Relaxed crystal structures

Ag3ZrNbS5 (P4mm), relaxed in r2SCAN+rVV10:
{"group": "P4mm", "cell": {"a": 4.48, "c": 9.26}, "sites": [["Ag", "1a", 0, 0, 0], ["Ag", "2c", 0.5, 0, 0.207], ["Zr", "1b", 0.5, 0.5, 0.6431], ["Nb", "1a", 0, 0, 0.6399], ["S", "1b", 0.5, 0.5, 0.096], ["S", "2c", 0.5, 0, 0.4839], ["S", "2c", 0.5, 0, 0.7996]]}

Ag3ZrNbS5 (P3m1), relaxed in r2SCAN+rVV10:
{"group": "P3m1", "cell": {"a": 3.488, "c": 18.619}, "sites": [["Nb", "1c", "2/3", "1/3", 0], ["S", "1a", 0, 0, 0.0798], ["Ag", "1a", 0, 0, 0.2087], ["S", "1b", "1/3", "2/3", 0.3085], ["Zr", "1c", "2/3", "1/3", 0.3958], ["S", "1a", 0, 0, 0.4793], ["Ag", "1a", 0, 0, 0.6116], ["S", "1b", "1/3", "2/3", 0.6872], ["Ag", "1b", "1/3", "2/3", 0.8147], ["S", "1a", 0, 0, 0.9168]]}

AgNbS2 (P63/mmc), no spin, relaxed in r2SCAN+rVV10:
{"group": "P6_3/mmc", "cell": {"a": 3.327, "c": 15.73}, "sites": [["Ag", "2a", 0, 0, 0], ["Nb", "2c", "1/3", "2/3", 0.25], ["S", "4e", 0, 0, 0.1514]]}

Ag3ZrNbS5 (P3), relaxed in r2SCAN+rVV10:
{"group": "P3", "cell": {"a": 6.616, "c": 21.674}, "sites": [["Nb", "1b", "1/3", "2/3", 0], ["Nb", "3d", 0.8381, 0.675, 0.0004], ["S", "1a", 0, 0, 0.0758], ["S", "3d", 0.4986, 0.001, 0.0708], ["S", "1a", 0, 0, 0.9258], ["S", "3d", 0.501, 0.0016, 0.9292], ["Ag", "3d", 0.53, 0.0041, 0.1791], ["Ag", "1a", 0, 0, 0.1948], ["S", "3d", 0.6726, -0.0005, 0.2788], ["Zr", "1b", "1/3", "2/3", 0.3396], ["Zr", "1c", "2/3", "1/3", 0.3387], ["S", "3d", 0.3751, 0.0005, 0.408], ["Ag", "1a", 0, 0, 0.4182], ["Ag", "3d", 0.3419, 0.0001, 0.5198], ["S", "3d", 0.6677, -0.0001, 0.5844], ["Zr", "1b", "1/3", "2/3", 0.6452], ["Zr", "1c", "2/3", "1/3", 0.6452], ["S", "3d", 0.3707, -0.0001, 0.7153], ["Ag", "1a", 0, 0, 0.733], ["Ag", "3d", 0.4684, 0.0042, 0.8209]]}

Ag3ZrNbS5 (Cm), relaxed in r2SCAN+rVV10:
{"group": "Cm", "cell": {"a": 6.268, "b": 18.42, "c": 8.159, "beta": 121.37}, "sites": [["Ag", "2a", 0.05, 0, 0.15], ["Zr", "4b", -0.0531, 0.4018, -0.0052], ["Nb", "4b", -0.0653, 0.2142, -0.0043], ["S", "2a", 0.4938, 0, 0.2319], ["S", "4b", 0.9129, 0.1177, 0.2068], ["S", "4b", 0.3995, 0.1967, 0.204], ["S", "2a", 0.4047, 0, 0.754], ["S", "4b", -0.0354, 0.1043, 0.8108], ["S", "4b", 0.4624, 0.1982, 0.7719], ["Ag", "2a", 0.6604, 0, 0.5858], ["Ag", "4b", 1.0488, 0.1057, 0.5412], ["Ag", "4b", 0.662, 0.1937, 0.5471]]}

Ag3ZrNbS5 (P3), no spin, relaxed in r2SCAN+rVV10:
{"group": "P3", "cell": {"a": 6.596, "c": 22.497}, "sites": [["Nb", "1b", "1/3", "2/3", 0], ["Nb", "3d", 0.8392, 0.6747, 0.0002], ["S", "1a", 0, 0, 0.0727], ["S", "3d", 0.4982, 0.0013, 0.0683], ["S", "1a", 0, 0, 0.9282], ["S", "3d", 0.4986, 0.0012, 0.9313], ["Ag", "3d", 0.5349, 0.0088, 0.1727], ["Ag", "1a", 0, 0, 0.1863], ["S", "3d", 0.6747, -0.0032, 0.269], ["Zr", "1b", "1/3", "2/3", 0.3279], ["Zr", "1c", "2/3", "1/3", 0.3233], ["S", "3d", 0.3783, 0.004, 0.3942], ["Ag", "1a", 0, 0, 0.4017], ["Ag", "3d", 0.4231, 0.0305, 0.4986], ["S", "3d", 0.3289, -0.0019, 0.6001], ["Zr", "1b", "1/3", "2/3", 0.6574], ["Zr", "1c", "2/3", "1/3", 0.6538], ["S", "3d", 0.6271, 0.0024, 0.7254], ["Ag", "1a", 0, 0, 0.7318], ["Ag", "3d", 0.5326, 0.0036, 0.8268]]}

Ag3ZrNbS5 (P1), relaxed in r2SCAN+rVV10:
{"group": "P1", "cell": {"a": 6.619, "b": 6.604, "c": 21.729, "alpha": 92.57, "beta": 89.11, "gamma": 119.99}, "sites": [["Nb", "1a", 0.3333, 0.6667, 0], ["Nb", "1a", 0.8313, 0.6705, -0.0004], ["Nb", "1a", 0.3278, 0.162, 0.0001], ["Nb", "1a", 0.8312, 0.1596, -0.0002], ["S", "1a", 0.0016, 0.0109, 0.0725], ["S", "1a", 0.499, 0.0092, 0.073], ["S", "1a", -0.0017, 0.5087, 0.0691], ["S", "1a", 0.4999, 0.5098, 0.0718], ["S", "1a", -0.0035, -0.0131, 0.9259], ["S", "1a", 0.4962, -0.0129, 0.9285], ["S", "1a", -0.0049, 0.487, 0.9289], ["S", "1a", 0.4941, 0.4848, 0.9287], ["Ag", "1a", 1.0432, 0.0627, 0.1835], ["Ag", "1a", 0.4705, -0.0079, 0.1871], ["Ag", "1a", 0.0079, 0.5276, 0.176], ["Ag", "1a", 0.4987, 0.5278, 0.1839], ["S", "1a", 0.717, -0.1049, 0.2634], ["S", "1a", 0.3685, 0.2338, 0.2688], ["S", "1a", 1.047, 0.5753, 0.2824], ["Zr", "1a", 0.698, 0.5745, 0.3338], ["Zr", "1a", 0.0257, 0.2223, 0.3351], ["S", "1a", 0.9672, -0.0881, 0.4098], ["S", "1a", 0.3641, 0.5318, 0.4014], ["S", "1a", 0.7286, 0.2774, 0.3986], ["Ag", "1a", 0.3383, -0.0963, 0.3972], ["Ag", "1a", 1.0061, -0.0717, 0.5261], ["Ag", "1a", 0.333, 0.6405, 0.5065], ["Ag", "1a", 0.6244, 0.2129, 0.5055], ["S", "1a", 0.6564, -0.0635, 0.582], ["S", "1a", -0.003, 0.5815, 0.5788], ["S", "1a", 0.3531, 0.2907, 0.5785], ["Zr", "1a", 0.3304, 0.6102, 0.6456], ["Zr", "1a", 0.6658, 0.2825, 0.6454], ["S", "1a", 0.3714, -0.0423, 0.7141], ["S", "1a", 0.0004, 0.329, 0.7151], ["S", "1a", 0.629, 0.5866, 0.7154], ["Ag", "1a", 0.0013, -0.0409, 0.7253], ["Ag", "1a", 0.4599, -0.0277, 0.8203], ["Ag", "1a", 0.9985, 0.4359, 0.8209], ["Ag", "1a", 0.5315, 0.5046, 0.8206]]}

Ag3ZrNbS5 (P1), relaxed in r2SCAN+rVV10:
{"group": "P1", "cell": {"a": 6.628, "b": 6.63, "c": 21.181, "alpha": 91.94, "beta": 86.4, "gamma": 120}, "sites": [["Nb", "1a", 0.493, 0.667, 0], ["Nb", "1a", 0.994, 0.6669, 0.0013], ["Nb", "1a", 0.4949, 0.1701, 0.0007], ["Nb", "1a", 0.9946, 0.1688, 0.0007], ["S", "1a", 0.145, 0.0023, 0.0759], ["S", "1a", 0.646, 0.0016, 0.0719], ["S", "1a", 0.1469, 0.5012, 0.0747], ["S", "1a", 0.6472, 0.5039, 0.0746], ["S", "1a", 0.1751, 0, 0.9294], ["S", "1a", 0.6768, 0.0014, 0.9256], ["S", "1a", 0.1736, 0.4993, 0.9266], ["S", "1a", 0.6756, 0.5019, 0.927], ["Ag", "1a", 0.6309, 0.0073, 0.1814], ["Ag", "1a", 0.0893, 0.0066, 0.1935], ["Ag", "1a", 0.1245, 0.4935, 0.1896], ["Ag", "1a", 0.6574, 0.5134, 0.1892], ["S", "1a", 0.6457, 0.0089, 0.29], ["S", "1a", 0.9717, 0.6687, 0.2749], ["S", "1a", 0.3174, 0.3548, 0.2724], ["Zr", "1a", 0.2806, 0.6718, 0.3445], ["Zr", "1a", 0.6136, 0.344, 0.3444], ["S", "1a", 0.3101, 0.0091, 0.4131], ["S", "1a", 0.9371, 0.3939, 0.4146], ["S", "1a", 0.5529, 0.6247, 0.4151], ["Ag", "1a", 0.9333, 0.0102, 0.4087], ["Ag", "1a", 0.188, 0.0235, 0.5268], ["Ag", "1a", 0.9037, 0.2671, 0.5258], ["Ag", "1a", 0.6564, 0.7574, 0.5257], ["S", "1a", 0.5193, 0.0078, 0.5904], ["S", "1a", 0.8988, 0.6318, 0.5861], ["S", "1a", 0.2759, 0.4036, 0.5868], ["Zr", "1a", 0.2043, 0.6758, 0.6638], ["Zr", "1a", 0.5484, 0.3481, 0.654], ["S", "1a", 0.1827, 0.0192, 0.7109], ["S", "1a", 0.8538, 0.3596, 0.7294], ["S", "1a", 0.5198, 0.6746, 0.7265], ["Ag", "1a", 0.1948, 0.0076, 0.8197], ["Ag", "1a", 0.7395, 0.0126, 0.8083], ["Ag", "1a", 0.191, 0.4923, 0.8115], ["Ag", "1a", 0.6656, 0.5126, 0.813]]}

Ag3ZrNbS5 (P-1), relaxed in r2SCAN+rVV10:
{"group": "P-1", "cell": {"a": 6.636, "b": 6.654, "c": 41.695, "alpha": 88.65, "beta": 89.98, "gamma": 120.15}, "sites": [["Ag", "1a", 0, 0, 0], ["Ag", "1d", 0.5, 0, 0], ["Ag", "1c", 0, 0.5, 0], ["Ag", "1e", 0.5, 0.5, 0], ["S", "2i", 0.9934, 0.9883, 0.0571], ["S", "2i", 0.4933, 0.9896, 0.0571], ["S", "2i", 0.9936, 0.4894, 0.0571], ["S", "2i", 0.495, 0.4896, 0.0571], ["Nb", "2i", 0.3225, 0.6461, 0.0943], ["Nb", "2i", 0.8249, 0.6494, 0.0946], ["Nb", "2i", 0.3207, 0.1495, 0.0944], ["Nb", "2i", 0.8262, 0.149, 0.0943], ["S", "2i", 0.9838, 0.9733, 0.1325], ["S", "2i", 0.4865, 0.9755, 0.1302], ["S", "2i", 0.9861, 0.4732, 0.132], ["S", "2i", 0.4883, 0.4756, 0.1318], ["Ag", "2i", 0.4821, 0.9619, 0.1855], ["Ag", "2i", 0.9338, 0.9468, 0.1922], ["Ag", "2i", 0.9689, 0.4495, 0.1906], ["Ag", "2i", 0.511, 0.4646, 0.1899], ["S", "2i", 0.4924, 0.925, 0.2404], ["S", "2i", 0.8316, 0.6082, 0.2354], ["S", "2i", 0.1784, 0.2898, 0.2309], ["Zr", "2i", 0.1466, 0.5894, 0.2707], ["Zr", "2i", 0.4834, 0.2634, 0.2652], ["S", "2i", 0.1877, 0.9247, 0.3041], ["S", "2i", 0.808, 0.2569, 0.2988], ["S", "2i", 0.4365, 0.5295, 0.3052], ["Ag", "2i", 0.7886, 0.9002, 0.3228], ["Ag", "2i", 0.3086, 0.9985, 0.3637], ["Ag", "2i", 0.229, 0.3739, 0.3575], ["Ag", "2i", 0.9197, 0.5594, 0.3397], ["S", "2i", 0.8905, 0.9847, 0.3842], ["S", "2i", 0.2732, 0.6678, 0.397], ["S", "2i", 0.6482, 0.3656, 0.3855], ["Zr", "2i", 0.9305, 0.3032, 0.4217], ["Zr", "2i", 0.6133, 0.6503, 0.4237], ["S", "2i", 0.6533, 0.9729, 0.4609], ["S", "2i", 0.2701, 0.2911, 0.4489], ["S", "2i", 0.8885, 0.5843, 0.4605], ["Ag", "2i", 0.2438, 0.9516, 0.4787], ["Ag", "2i", 0.3416, 0.5862, 0.4896]]}

Ag3ZrNbS5 (Cm), relaxed in r2SCAN+rVV10:
{"group": "Cm", "cell": {"a": 31.789, "b": 3.598, "c": 8.164, "beta": 121.97}, "sites": [["Ag", "2a", 0.018, 0, 0.169], ["Zr", "2a", 0.5965, 0, 0.1353], ["Nb", "2a", 0.2027, 0, 0.0924], ["Nb", "2a", 0.7792, 0, 0.1108], ["Zr", "2a", 0.3916, 0, 0.1279], ["S", "2a", 0.1119, 0, 0.3826], ["S", "2a", 0.6931, 0, 0.298], ["S", "2a", 0.2908, 0, 0.336], ["S", "2a", 0.881, 0, 0.3271], ["S", "2a", 0.4841, 0, 0.3054], ["S", "2a", 0.8882, 0, 0.8944], ["S", "2a", 0.2926, 0, 0.9177], ["S", "2a", 0.6888, 0, 0.8609], ["S", "2a", 0.1048, 0, 0.9241], ["S", "2a", 0.5015, 0, 0.9123], ["Ag", "2a", 0.0652, 0, 0.5714], ["Ag", "2a", 0.733, 0, 0.6487], ["Ag", "2a", 0.3197, 0, 0.6718], ["Ag", "2a", 0.9304, 0, 0.6902], ["Ag", "2a", 0.4981, 0, 0.6173]]}

Ag3ZrNbS5 (P3), relaxed in r2SCAN+rVV10:
{"group": "P3", "cell": {"a": 6.684, "c": 20.813}, "sites": [["Nb", "1a", 0, 0, 0], ["Nb", "3d", 0.5017, 0.0035, 0.0001], ["S", "1b", "1/3", "2/3", 0.0732], ["S", "3d", 0.8368, 0.1679, 0.0748], ["S", "1b", "1/3", "2/3", 0.9272], ["S", "3d", 0.832, 0.1633, 0.9253], ["Ag", "1b", "1/3", "2/3", 0.1884], ["Ag", "3d", 0.9294, 0.2142, 0.1905], ["S", "3d", 0.6207, -0.0073, 0.271], ["Zr", "1b", "1/3", "2/3", 0.3478], ["Zr", "1c", "2/3", "1/3", 0.3389], ["S", "3d", 0.3779, 0.0058, 0.4124], ["Ag", "1a", 0, 0, 0.4068], ["Ag", "3d", 0.2565, -0.0117, 0.5268], ["S", "3d", 0.6285, 0.0121, 0.5879], ["Zr", "1b", "1/3", "2/3", 0.6484], ["Zr", "1c", "2/3", "1/3", 0.6687], ["S", "3d", 0.3651, -0.0128, 0.7288], ["Ag", "1b", "1/3", "2/3", 0.8122], ["Ag", "3d", 0.2856, 0.2147, 0.8096]]}

Ag2ZrS3 (Cmc21), no spin, relaxed in r2SCAN+rVV10:
{"group": "Cmc2_1", "cell": {"a": 11.347, "b": 6.635, "c": 13.547}, "sites": [["Zr", "8b", 0.3371, 0.8159, 0], ["S", "4a", 0, 0.2141, 0.1205], ["S", "8b", 0.1823, 0.637, 0.1019], ["S", "4a", 0, 0.4547, 0.8867], ["S", "8b", 0.1732, -0.0087, 0.8938], ["Ag", "4a", 0, 0.1914, 0.3086], ["Ag", "8b", 0.1745, 0.7056, 0.2758], ["Ag", "4a", 0, 0.8452, 0.1159]]}

Ag3ZrNbS5 (Pc), relaxed in r2SCAN+rVV10:
{"group": "Pc", "cell": {"a": 6.605, "b": 21.503, "c": 6.613, "beta": 119.77}, "sites": [["Nb", "2a", 0.667, -0.001, 0.5], ["Nb", "2a", 0.1697, 0.0003, 0.4994], ["S", "2a", 0.0014, 0.074, 0.1639], ["S", "2a", 0.0007, 0.0699, 0.6656], ["S", "2a", 0.5013, 0.0727, 0.1692], ["S", "2a", 0.5033, 0.0729, 0.6678], ["Ag", "2a", -0.0084, 0.1774, 0.6644], ["Ag", "2a", -0.0149, 0.1894, 0.1228], ["Ag", "2a", 0.4912, 0.1853, 0.1939], ["Ag", "2a", 0.5058, 0.1859, 0.6715], ["S", "2a", -0.0295, 0.2839, 0.6943], ["S", "2a", 0.6386, 0.2686, 0.0217], ["S", "2a", 0.322, 0.2699, 0.3627], ["Zr", "2a", 0.645, 0.3414, 0.3335], ["Zr", "2a", 0.3108, 0.3336, 0.6846], ["S", "2a", -0.0131, 0.4087, 0.3992], ["S", "2a", 0.3366, 0.406, 0.0095], ["S", "2a", 0.5938, 0.4051, 0.6357], ["Ag", "2a", -0.0365, 0.4135, 1.0158], ["Ag", "2a", 0.6592, 0.485, 0.1959]]}

AgNbS2 (P21/m), no spin, relaxed in r2SCAN+rVV10:
{"group": "P2_1/m", "cell": {"a": 5.971, "b": 3.315, "c": 8.056, "beta": 104.02}, "sites": [["Nb", "2e", 0.2055, 0.25, 0.0049], ["S", "2e", 0.846, 0.25, 0.7813], ["S", "2e", 0.6362, 0.25, 0.1732], ["Ag", "2e", 0.7721, 0.25, 0.4774]]}

Ag3ZrNbS5 (Cc), relaxed in r2SCAN+rVV10:
{"group": "Cc", "cell": {"a": 6.607, "b": 41.7, "c": 6.62, "beta": 119.76}, "sites": [["Ag", "4a", 0, 0.0919, 0], ["Ag", "4a", -0.0018, 0.4051, 0.5325], ["Ag", "4a", 0.1558, 0.248, 0.0025], ["Ag", "4a", 0.4748, 0.2702, 0.8234], ["Ag", "4a", 0.4821, 0.0958, 0.4879], ["Ag", "4a", 0.4989, 0.4022, 0.9588], ["Zr", "4a", 0.1626, 0.327, 0.1866], ["Zr", "4a", 0.3348, 0.1737, 0.0145], ["Nb", "4a", 0.3256, 0.4998, 0.1574], ["Nb", "4a", 0.3272, 0.0005, 0.6598], ["S", "4a", 0.1118, 0.2882, 0.4645], ["S", "4a", 0.1615, 0.3606, 0.8567], ["S", "4a", 0.3513, 0.1368, 0.7095], ["S", "4a", 0.3569, 0.2074, 0.3537], ["S", "4a", 0.4913, 0.0376, 0.4909], ["S", "4a", 0.4929, 0.4618, 0.9889], ["S", "4a", 0.4936, 0.0373, -0.005], ["S", "4a", 0.4974, 0.2953, 0.1889], ["S", "4a", 0.4944, 0.4638, 0.4918], ["S", "4a", 0.4986, 0.3528, 0.5412]]}
